Relaxed structures from a DFT study of the gas-phase ligand exchange BCl3 + Al(C2H5)3 → BCl2CH2CH3 + Al(C2H5)2Cl

They can include metastable forms and fragments. Learned potentials proposed many of the starting structures.

A free molecule (1 B, 2 C, 2 Cl and 5 H atoms, singlet), relaxed in ωB97X-D3(BJ):
10
pbc="F F F"
C 1.027 0.298 -0.681
H 0.604 1.102 -1.302
H 1.633 0.777 0.103
H 1.704 -0.297 -1.314
C -0.075 -0.573 -0.076
H -0.654 -1.086 -0.868
H 0.355 -1.404 0.513
B -1.119 0.133 0.847
Cl -1.063 1.848 1.197
Cl -2.414 -0.798 1.581

The products' complex (1 Al, 1 B, 6 C, 3 Cl and 15 H atoms, singlet), relaxed in ωB97X-D3(BJ):
26
pbc="F F F"
Cl 0.451 1.331 0.212
B -1.375 0.652 0.624
Cl -1.046 -1.298 0.584
Cl -1.782 1.128 2.301
Al 1.175 -0.852 0.147
C 2.221 -1.226 1.741
H 3.237 -0.813 1.588
H 2.367 -2.321 1.805
C 1.623 -0.692 3.051
H 0.624 -1.115 3.243
H 1.499 0.402 3.023
H 2.253 -0.929 3.925
C 1.557 -1.333 -1.698
H 1.691 -2.43 -1.745
H 2.548 -0.915 -1.96
C 0.509 -0.885 -2.727
H -0.48 -1.322 -2.511
H 0.382 0.21 -2.724
H 0.777 -1.179 -3.755
C -2.358 1.042 -0.546
H -1.973 0.643 -1.498
H -3.312 0.52 -0.355
C -2.602 2.55 -0.66
H -3.019 2.956 0.274
H -1.665 3.092 -0.867
H -3.305 2.782 -1.474

The reactants' complex (1 Al, 1 B, 6 C, 3 Cl and 15 H atoms, singlet), relaxed in ωB97X-D3(BJ):
26
pbc="F F F"
Cl 0.426 -0.493 3.542
B 1.267 -1.387 2.327
Cl 1.558 -3.083 2.487
Cl 1.891 -0.544 0.908
Al -0.534 0.047 -0.209
C 0.296 0.25 -1.98
H 0.909 -0.647 -2.19
H -0.52 0.205 -2.728
C 1.126 1.523 -2.205
H 1.563 1.577 -3.217
H 1.964 1.597 -1.49
H 0.516 2.431 -2.066
C -1.032 1.615 0.868
H -1.554 1.278 1.782
H -1.809 2.145 0.28
C 0.078 2.611 1.237
H 0.607 2.983 0.345
H -0.307 3.494 1.776
H 0.839 2.147 1.886
C -1.292 -1.717 0.24
H -1.218 -1.927 1.323
H -2.384 -1.645 0.066
C -0.718 -2.885 -0.576
H -1.173 -3.856 -0.317
H -0.872 -2.731 -1.657
H 0.371 -2.99 -0.43
